Relaxed structures: Im-3m W(110) on Pbam Ru5Si3(010)

6 cells of W(110) on 2 of Ru5Si3(010), with [1-1-1] along [100]; the film is strained by +3.8% and −4.4% in the plane and +0.3% along its normal. The learned potential PET-MAD placed the film on the substrate, for up to three pairs of terminations. DFT then relaxed up to 6 Å on each side of the interface, with the rest of the substrate held and the rest of the film rigid, and the same atoms of each slab alone.

The interface (Ru30Si18W36), relaxed in r2SCAN+rVV10:
84
Lattice="0 5.2316 0 -8.0324 0 0 0 0 40.32" pbc="T T F"
Si -4.016 5.194 7.01
Si 0 5.194 7.01
Ru -8.03 2.482 7.095
Ru -4.014 2.482 7.095
Ru -6.022 4.418 7.936
Ru -2.006 4.418 7.936
Si -6.022 2.003 8.351
Si -2.006 2.003 8.351
Ru -4.016 0.781 9.232
Ru 0 0.781 9.232
Ru -4.017 3.409 9.637
Ru -0.001 3.409 9.637
Si -6.023 4.576 10.423
Si -2.007 4.576 10.423
Ru -6.024 1.747 10.784
Ru -2.008 1.747 10.784
Ru -4.017 5.219 11.845
Ru -0.001 5.219 11.845
Si -4.016 2.618 11.856
Si 0 2.618 11.856
Ru -6.024 3.482 12.904
Ru -2.008 3.482 12.904
Si -6.024 0.68 13.169
Si -2.008 0.68 13.169
Ru -4.016 1.791 14.054
Ru 0 1.791 14.054
Ru -4.016 4.407 14.503
Ru 0 4.407 14.503
Si -6.018 3.221 15.296
Si -2.016 3.236 15.307
Ru -6.021 0.765 15.672
Ru -2.012 0.776 15.678
Ru -0.001 2.627 16.634
Ru -4.014 2.617 16.696
Si -4.011 5.147 16.812
Si -0.004 5.181 16.802
Si -6.027 1.834 17.79
Si -2.004 1.872 17.809
Ru -6.045 4.281 17.92
Ru -1.979 4.317 17.947
Ru -3.999 0.931 18.999
Ru -0.019 1.069 18.986
Ru -4.03 3.57 19.653
Ru -8.024 3.914 20.032
Ru -6.08 2.215 20.216
Ru -1.962 2.329 20.24
Si -5.864 4.992 20.169
Si -2.163 5.135 20.201
W -4.1 2.204 22.154
W -4.076 4.814 22.182
W -6.841 0.474 22.338
W -1.407 1.266 22.377
W -6.81 3.099 22.366
W -1.407 3.903 22.355
W -2.789 0.432 24.529
W -5.439 1.324 24.512
W -2.789 3.044 24.515
W -5.421 3.941 24.515
W -0.091 2.183 24.589
W -0.09 4.797 24.588
W -6.773 0.434 26.784
W -1.438 1.31 26.785
W -4.109 2.183 26.77
W -6.776 3.051 26.785
W -1.441 3.925 26.787
W -4.108 4.797 26.77
W -2.769 0.436 29.024
W -5.446 1.308 29.024
W -0.091 2.179 29.024
W -2.769 3.051 29.024
W -5.446 3.923 29.024
W -0.091 4.795 29.024
W -6.782 0.437 31.258
W -1.427 1.309 31.258
W -4.105 2.181 31.258
W -6.782 3.053 31.258
W -1.427 3.924 31.258
W -4.105 4.796 31.258
W -2.763 0.437 33.41
W -5.44 1.309 33.41
W -0.085 2.181 33.41
W -2.763 3.053 33.41
W -5.44 3.925 33.41
W -0.085 4.797 33.41

The strained slab of Im-3m W(110) alone (W36), relaxed in r2SCAN+rVV10:
36
Lattice="0 5.2316 0 -8.0324 0 0 0 0 25.6" pbc="T T F"
W -6.77 0.463 7.247
W -1.415 1.335 7.247
W -4.093 2.207 7.247
W -6.77 3.079 7.247
W -1.415 3.951 7.247
W -4.093 4.823 7.247
W -2.755 0.463 9.422
W -5.432 1.335 9.422
W -0.077 2.206 9.422
W -2.755 3.078 9.422
W -5.432 3.95 9.422
W -0.077 4.822 9.422
W -6.771 0.462 11.681
W -1.416 1.334 11.681
W -4.094 2.206 11.681
W -6.771 3.078 11.681
W -1.416 3.95 11.681
W -4.094 4.822 11.681
W -2.755 0.462 13.921
W -5.433 1.334 13.921
W -0.078 2.206 13.921
W -2.755 3.078 13.921
W -5.433 3.95 13.921
W -0.078 4.822 13.921
W -6.769 0.463 16.155
W -1.414 1.335 16.155
W -4.091 2.207 16.155
W -6.769 3.079 16.155
W -1.414 3.951 16.155
W -4.091 4.823 16.155
W -2.749 0.464 18.306
W -5.427 1.335 18.306
W -0.072 2.207 18.306
W -2.749 3.079 18.306
W -5.427 3.951 18.306
W -0.072 4.823 18.306

The interface (Ru30Si18W36), relaxed in r2SCAN+rVV10:
84
Lattice="0 5.2316 0 -8.0324 0 0 0 0 40.32" pbc="T T F"
Ru -6.023 4.869 7.033
Ru -2.007 4.869 7.033
Si -6.026 2.356 7.119
Si -2.009 2.356 7.119
Ru -8.029 0.761 7.803
Ru -4.013 0.761 7.803
Ru -4.018 3.302 8.216
Ru -0.002 3.302 8.216
Si -6.023 4.409 9.3
Si -2.007 4.409 9.3
Ru -6.024 1.724 9.473
Ru -2.008 1.724 9.473
Ru -4.016 5.2 10.417
Ru 0 5.2 10.417
Si -4.016 2.628 10.498
Si 0.001 2.628 10.498
Ru -6.024 3.492 11.593
Ru -2.007 3.492 11.593
Si -6.024 0.68 11.819
Si -2.008 0.68 11.819
Ru -4.016 1.791 12.704
Ru 0 1.791 12.704
Ru -4.016 4.407 13.153
Ru 0 4.407 13.153
Si -6.024 3.296 14.038
Si -2.008 3.296 14.038
Ru -6.024 0.866 14.303
Ru -2.008 0.866 14.303
Si -0.022 0.017 15.365
Ru -4.005 2.623 15.35
Ru -0.012 2.602 15.363
Si -3.997 5.225 15.354
Ru -6.033 4.363 16.37
Ru -2.003 4.352 16.443
Si -2.001 1.903 16.666
Si -6.031 1.996 16.836
Ru -7.97 0.782 17.618
Ru -4.077 0.844 17.563
Ru -7.912 3.365 18.04
Ru -4.128 3.46 18.055
Si -2.026 4.421 18.781
Si -6.032 4.742 18.829
Ru -2.034 1.794 19.156
Ru -5.977 1.735 19.625
Ru -3.778 0.12 20.152
Si -0.11 2.352 20.191
Si -3.839 2.841 20.242
Ru -0.209 5.037 20.157
W -1.881 1.149 22.032
W -1.851 3.742 22.066
W -7.108 0.425 22.234
W -4.596 1.926 22.325
W -7.118 3.053 22.288
W -4.552 4.533 22.311
W -3.159 0.264 24.426
W -0.524 2.034 24.401
W -3.144 2.883 24.438
W -0.532 4.662 24.392
W -5.856 1.145 24.517
W -5.872 3.772 24.517
W -7.216 0.283 26.698
W -1.835 1.154 26.686
W -4.509 2.025 26.692
W -7.211 2.9 26.69
W -1.839 3.771 26.679
W -4.505 4.64 26.705
W -3.184 0.282 28.935
W -5.861 1.154 28.935
W -0.506 2.026 28.935
W -3.184 2.898 28.935
W -5.861 3.77 28.935
W -0.506 4.641 28.935
W -7.197 0.283 31.169
W -1.842 1.155 31.169
W -4.519 2.027 31.169
W -7.197 2.899 31.169
W -1.842 3.771 31.169
W -4.519 4.643 31.169
W -3.178 0.283 33.32
W -5.855 1.155 33.32
W -0.5 2.027 33.32
W -3.178 2.899 33.32
W -5.855 3.771 33.32
W -0.5 4.643 33.32

The interface (Ru30Si18W36), relaxed in r2SCAN+rVV10:
84
Lattice="0 5.2316 0 -8.0324 0 0 0 0 40.32" pbc="T T F"
Ru -4.019 0.756 7.014
Ru -0.003 0.756 7.014
Ru -4.019 3.445 7.212
Ru -0.002 3.445 7.212
Si -6.026 4.412 8.075
Si -2.01 4.412 8.075
Ru -6.025 1.643 8.152
Ru -2.009 1.643 8.152
Si -4.017 2.653 9.41
Si -0.001 2.653 9.41
Ru -4.016 0.028 9.457
Ru 0 0.028 9.457
Ru -6.024 3.442 10.415
Ru -2.008 3.442 10.415
Si -6.024 0.65 10.777
Si -2.008 0.65 10.777
Ru -4.017 1.802 11.617
Ru -0.001 1.802 11.617
Ru -4.016 4.407 12.075
Ru 0 4.407 12.075
Si -6.024 3.296 12.961
Si -2.008 3.296 12.961
Ru -6.024 0.866 13.226
Ru -2.008 0.866 13.226
Si -4.016 0 14.295
Si 0 0 14.295
Ru -4.016 2.616 14.295
Ru 0 2.616 14.295
Ru -2.005 4.341 15.344
Ru -6.023 4.363 15.381
Si -6.024 1.927 15.56
Si -2.004 1.922 15.55
Ru -3.989 0.833 16.501
Ru -0.022 0.849 16.486
Ru -0.002 3.469 16.967
Ru -4.007 3.474 17.059
Si -2.043 4.677 17.726
Si -5.974 4.557 17.832
Ru -5.972 1.722 18.027
Ru -2.046 1.831 18.059
Ru -8.012 0.038 19.109
Si -8.025 2.473 19.099
Si -3.999 2.636 19.379
Ru -3.964 0.125 19.479
Si -6.14 0.695 20.243
Ru -6.163 3.384 20.17
Ru -1.828 3.638 20.158
Si -1.785 1.099 20.264
W -7.857 2.157 22.089
W -7.871 4.8 22.099
W -5.093 1.428 22.303
W -2.536 2.908 22.336
W -5.091 4.043 22.269
W -2.584 0.294 22.362
W -6.542 0.42 24.432
W -6.546 3.041 24.42
W -1.136 1.271 24.477
W -1.145 3.882 24.457
W -3.858 2.156 24.551
W -3.846 4.76 24.555
W -2.493 0.409 26.725
W -5.196 1.288 26.726
W -7.856 2.157 26.712
W -2.489 3.026 26.741
W -5.202 3.902 26.734
W -7.854 4.77 26.718
W -6.524 0.411 28.968
W -1.169 1.283 28.968
W -3.847 2.155 28.968
W -6.524 3.027 28.968
W -1.169 3.899 28.968
W -3.847 4.771 28.968
W -2.505 0.412 31.202
W -5.182 1.284 31.202
W -7.86 2.156 31.202
W -2.505 3.028 31.202
W -5.182 3.9 31.202
W -7.86 4.772 31.202
W -6.518 0.412 33.353
W -1.163 1.284 33.353
W -3.841 2.156 33.353
W -6.518 3.028 33.353
W -1.163 3.9 33.353
W -3.841 4.772 33.353
